Relaxed surfaces of TcGe (P213)

Miller indices refer to the conventional cell with roughly a = 4.9 Å. A slab's termination, or an adsorbate's site, needn't be the most stable one. Unless it was free, the lattice is the bulk crystal's, which may come from another functional.

A (100) slab (24 Ge and 24 Tc atoms), relaxed in r2SCAN with the first 20 atoms held:
48
Lattice="4.8774 0 0 0 9.7548 0 0 0 29.0721" pbc="T T F"
Tc 3.008 0.57 12.097
Tc 3.008 5.447 12.097
Ge 1.982 2.896 12.21
Ge 1.982 7.773 12.21
Ge 0.457 0.457 13.124
Ge 0.457 5.335 13.124
Tc 4.308 3.008 13.236
Tc 4.308 7.886 13.236
Tc 1.869 1.869 14.536
Tc 1.869 6.747 14.536
Ge 2.896 4.42 14.648
Ge 2.896 9.298 14.648
Ge 4.42 1.982 15.563
Ge 4.42 6.859 15.563
Tc 0.57 4.308 15.675
Tc 0.57 9.185 15.675
Tc 3.008 0.57 16.975
Tc 3.008 5.447 16.975
Ge 1.982 2.896 17.087
Ge 1.982 7.773 17.087
Ge 1.998 7.956 7.321
Ge 2.019 3.141 7.471
Tc 2.951 5.618 7.649
Ge 0.483 5.337 7.85
Ge 0.22 0.542 8.24
Tc 4.435 3 8.344
Tc 4.422 7.886 8.35
Tc 1.912 6.665 9.578
Tc 1.861 1.841 9.695
Ge 2.857 9.289 9.685
Ge 2.932 4.284 9.864
Ge 4.419 1.957 10.663
Ge 4.441 6.849 10.652
Tc 0.566 4.324 10.81
Tc 0.579 9.172 10.81
Ge 0.446 0.489 18.008
Ge 0.463 5.327 18.025
Tc 4.292 7.876 18.055
Tc 4.275 2.984 18.161
Tc 1.901 2.002 19.379
Tc 1.935 6.689 19.453
Ge 2.854 9.131 19.737
Ge 3.066 4.484 19.832
Tc 0.629 3.792 20.365
Tc 0.41 9.44 20.402
Ge 4.477 6.917 20.453
Tc 4.115 1.738 20.605
Ge 1.811 1.331 21.827

A (100) slab (12 Ge and 12 Tc atoms), relaxed in r2SCAN:
24
Lattice="4.8774 0 0 0 4.8774 0 0 0 27.7725" pbc="T T F"
Ge 1.716 2.107 7.175
Tc 4.16 2.82 7.529
Ge 4.469 0.351 8.06
Tc 1.943 4.41 8.347
Tc 3.078 1.888 9.542
Ge 0.59 2.916 9.795
Ge 2.899 4.476 10.673
Tc 0.559 0.586 10.793
Tc 4.287 3.012 12.034
Ge 1.989 1.962 12.219
Ge 4.435 0.448 13.131
Tc 1.863 4.29 13.237
Tc 3.014 1.851 14.536
Ge 0.442 2.887 14.642
Ge 2.888 4.4 15.554
Tc 0.591 0.573 15.739
Tc 4.319 3.025 16.979
Ge 1.979 2.038 17.099
Ge 4.288 0.478 17.977
Tc 1.799 4.327 18.231
Tc 2.934 1.971 19.425
Ge 0.409 2.79 19.713
Tc 0.718 0.381 20.244
Ge 3.161 4.546 20.598

A (110) slab (12 Ge and 12 Tc atoms), relaxed in r2SCAN:
24
Lattice="4.8774 0 0 0 6.8977 0 0 0 24.3551" pbc="T T F"
Ge 1.587 1.046 7.144
Ge 3.091 3.033 7.817
Tc 4.114 0.59 8.076
Tc 0.691 3.294 8.665
Tc 3.098 5.392 8.857
Ge 0.614 5.69 9.41
Tc 1.842 0.891 9.695
Ge 4.396 1.731 10.245
Ge 2.04 3.461 10.686
Tc 4.348 4.292 11.252
Ge 2.922 6.224 11.393
Tc 0.575 0.017 12.119
Tc 3.013 1.708 12.236
Ge 0.483 2.398 12.962
Tc 1.909 4.33 13.103
Ge 4.478 5.161 13.669
Ge 1.957 6.891 14.11
Tc 4.281 0.834 14.66
Ge 3.053 2.932 14.945
Tc 0.66 3.23 15.498
Tc 3.13 5.328 15.69
Tc 1.675 1.134 16.279
Ge 0.652 5.589 16.538
Ge 4.026 0.679 17.211

A (201) slab (20 Ge and 20 Tc atoms), relaxed in r2SCAN:
40
Lattice="4.8774 0 0 0 10.9062 0 0 0 23.8467" pbc="T T F"
Ge 2.928 3.764 7.218
Ge 1.725 0.978 7.322
Tc 2.016 9.255 7.431
Ge 0.689 7.179 7.537
Ge 4.495 10.008 7.472
Tc 3.179 6.242 7.688
Tc 0.489 4.658 7.859
Tc 4.233 1.75 7.978
Tc 1.85 2.489 9.436
Tc 2.983 10.712 9.422
Ge 2.851 8.152 9.462
Ge 1.926 5.222 9.736
Ge 4.398 3.429 9.802
Tc 0.506 8.957 9.932
Tc 4.298 6.276 9.963
Ge 0.475 0.572 10.068
Ge 2.886 1.577 11.583
Tc 3.025 4.121 11.681
Tc 1.853 6.875 11.665
Ge 1.971 9.606 11.806
Ge 4.409 7.844 12.04
Tc 0.586 2.423 12.166
Tc 4.291 10.575 12.182
Ge 0.447 4.966 12.263
Ge 2.913 5.972 13.779
Tc 1.859 0.267 13.884
Tc 2.945 8.492 13.915
Ge 1.96 3.115 14.044
Ge 4.364 1.321 14.111
Tc 4.289 4.054 14.411
Tc 0.544 6.738 14.424
Ge 0.412 9.298 14.385
Tc 1.795 4.794 15.869
Tc 2.928 1.886 15.988
Tc 0.74 0.302 16.158
Ge 3.127 10.271 16.31
Ge 2.057 7.442 16.375
Tc 4.455 8.195 16.416
Ge 4.164 5.566 16.525
Ge 0.489 2.78 16.629

A (111) slab (16 Ge and 16 Tc atoms), relaxed in r2SCAN with the first 14 atoms held:
32
Lattice="6.8977 0 0 3.4488 5.9735 0 0 0 25.3335" pbc="T T F"
Ge 4.095 0.373 10.721
Ge 1.724 2.24 10.721
Ge 4.527 3.36 10.721
Tc 6.092 1.526 11.537
Tc 9.428 4.513 11.537
Tc 5.173 5.908 11.537
Ge 6.898 3.982 12.482
Tc 3.449 1.991 12.852
Ge 5.173 0.249 13.537
Ge 1.078 1.369 13.537
Ge 4.095 4.356 13.537
Tc 5.979 2.522 14.353
Tc 8.622 3.917 14.353
Tc 6.092 5.509 14.353
Tc 0 0 7.468
Ge 7.549 2.316 7.917
Ge 5.128 4.251 7.917
Ge 8.015 5.38 7.917
Tc 2.565 0.598 8.718
Tc 5.097 1.922 8.718
Tc 2.684 3.453 8.718
Ge 0 0 9.785
Tc 6.898 3.982 10.011
Ge 3.449 1.991 15.224
Tc 0 0 15.521
Ge 7.553 2.378 16.506
Ge 5.181 4.217 16.506
Ge 7.959 5.352 16.506
Tc 2.437 0.607 16.977
Tc 5.154 1.808 16.977
Tc 2.756 3.559 16.977
Ge 0 0 18.011

A (210) slab (20 Ge and 20 Tc atoms), relaxed in r2SCAN:
40
Lattice="4.8774 0 0 0 10.9062 0 0 0 24.8367" pbc="T T F"
Ge 4.764 3.989 7.596
Tc 4.263 10.266 7.624
Tc 3.06 8.219 7.726
Ge 0.646 7.998 7.819
Ge 2.874 1.416 7.854
Ge 1.919 5.625 8.477
Tc 0.492 1.78 8.777
Tc 1.813 10.055 8.886
Tc 4.296 6.181 9.145
Tc 3 3.477 9.367
Ge 4.456 10.646 9.973
Ge 2.896 8.026 10.221
Ge 0.434 3.808 10.337
Ge 1.997 1.287 10.664
Tc 1.803 5.741 11.002
Tc 0.541 8.421 11.064
Tc 4.285 1.846 11.607
Tc 2.926 10.048 11.717
Ge 4.34 6.291 11.791
Ge 2.853 3.762 12.125
Ge 0.415 10.416 12.712
Ge 1.902 7.887 13.046
Tc 0.488 4.13 13.12
Tc 1.846 1.426 13.23
Tc 2.979 5.757 13.773
Tc 4.241 8.437 13.835
Ge 4.436 1.985 14.172
Ge 2.873 10.37 14.5
Ge 0.458 6.152 14.616
Ge 2.018 3.532 14.864
Tc 0.561 10.701 15.47
Tc 1.857 7.997 15.692
Tc 4.252 4.123 15.951
Tc 2.931 1.492 16.059
Ge 4.358 8.553 16.36
Ge 0.435 1.856 16.983
Ge 3.085 6.18 17.017
Tc 0.621 5.959 17.11
Tc 1.824 3.912 17.212
Ge 2.325 10.189 17.241

A (221) slab (28 Ge and 28 Tc atoms), relaxed in r2SCAN with the first 21 atoms held:
56
Lattice="6.8977 0 0 3.4488 10.3465 0 0 0 25.4944" pbc="T T F"
Tc 6.092 2.912 10.958
Ge 6.898 5.533 11.199
Ge 4.527 9.053 11.301
Tc 1.724 1.38 11.391
Ge 8.622 7.976 11.605
Tc 5.979 0.038 11.771
Tc 3.449 3.717 12.097
Ge 4.095 6.179 12.113
Tc 6.092 7.51 12.584
Ge 6.898 10.131 12.825
Ge 7.976 3.305 12.926
Tc 8.622 5.979 13.017
Ge 5.173 2.228 13.231
Tc 5.979 4.636 13.397
Ge 0.646 0.431 13.739
Tc 3.449 8.316 13.723
Tc 2.643 1.762 14.21
Ge 3.449 4.383 14.451
Tc 5.173 0.231 14.643
Ge 7.976 7.903 14.552
Ge 5.173 6.826 14.857
Ge 7.492 2.987 7.184
Tc 0.323 0.53 7.414
Ge 3.361 6.517 7.895
Tc 2.907 3.85 7.955
Ge 4.651 0.028 8.066
Tc 5.073 2.597 8.248
Ge 5.084 9.009 8.249
Tc 2.444 1.203 8.461
Tc 6.96 4.765 8.887
Ge 7.52 7.232 8.877
Tc 9.482 8.618 9.21
Ge 6.858 0.933 9.679
Ge 4.619 4.599 9.696
Tc 5.169 7.143 9.742
Ge 1.746 3.377 10.042
Tc 2.52 5.771 10.185
Tc 6.879 9.48 10.442
Ge 4.109 1.56 10.51
Tc 5.991 9.259 15.149
Tc 6.919 2.564 15.262
Ge 7.588 5.066 15.393
Tc 2.767 6.47 15.92
Ge 3.345 9.139 15.951
Tc 5.215 4.746 16.218
Ge 4.516 2.129 16.337
Tc 2.468 3.553 16.579
Ge 1.757 1.15 16.693
Tc 6.946 7.2 16.976
Tc 6.224 0.616 17.388
Tc 5.29 9.054 17.485
Ge 6.771 3.145 17.704
Ge 7.707 9.625 17.814
Ge 4.737 6.491 17.931
Tc 2.634 7.794 17.877
Ge 8.51 5.414 18.077

A (211) slab (24 Ge and 24 Tc atoms), relaxed in r2SCAN with the first 16 atoms held:
48
Lattice="6.8977 0 0 0 8.4479 0 0 0 25.5488" pbc="T T F"
Ge 4.095 1.672 11.202
Tc 5.979 8.119 11.36
Tc 1.724 0.986 11.825
Ge 1.724 3.432 11.825
Tc 0 5.303 11.759
Ge 3.449 7.304 12.074
Ge 4.527 4.488 12.198
Tc 6.092 2.487 12.355
Ge 0.646 7.304 13.194
Tc 2.53 5.303 13.351
Ge 5.173 0.616 13.816
Tc 3.449 2.487 13.75
Tc 5.173 6.618 13.816
Ge 0 4.488 14.065
Ge 1.078 1.672 14.189
Tc 2.643 8.119 14.346
Ge 3.952 7.067 7.396
Tc 6.031 5.554 7.618
Ge 1.469 0.726 7.821
Tc 1.474 6.744 7.925
Ge 4.442 1.518 8.049
Tc 6.628 2.627 8.027
Ge 3.567 4.464 8.009
Tc 6.06 8.105 8.441
Ge 0.834 4.515 9.096
Tc 2.578 2.472 9.276
Tc 5.25 3.734 9.81
Tc 3.447 8.149 9.79
Ge 5.146 6.209 9.921
Ge 0.031 1.609 10.144
Ge 1.126 7.28 10.293
Tc 2.716 5.306 10.375
Ge 4.189 4.469 15.1
Tc 6.048 2.475 15.378
Tc 6.892 8.167 15.666
Tc 1.745 3.812 15.805
Ge 1.675 6.269 15.818
Ge 3.475 1.609 15.988
Tc 6.16 5.293 16.389
Ge 4.611 7.252 16.453
Tc 2.48 8.159 17.248
Ge 0.714 1.68 17.337
Tc 3.362 5.02 17.46
Tc 5.148 1.045 17.661
Ge 5.352 3.461 17.915
Tc 2.868 2.738 18.093
Ge 0.053 7.552 18.12
Ge 0.957 4.616 18.23
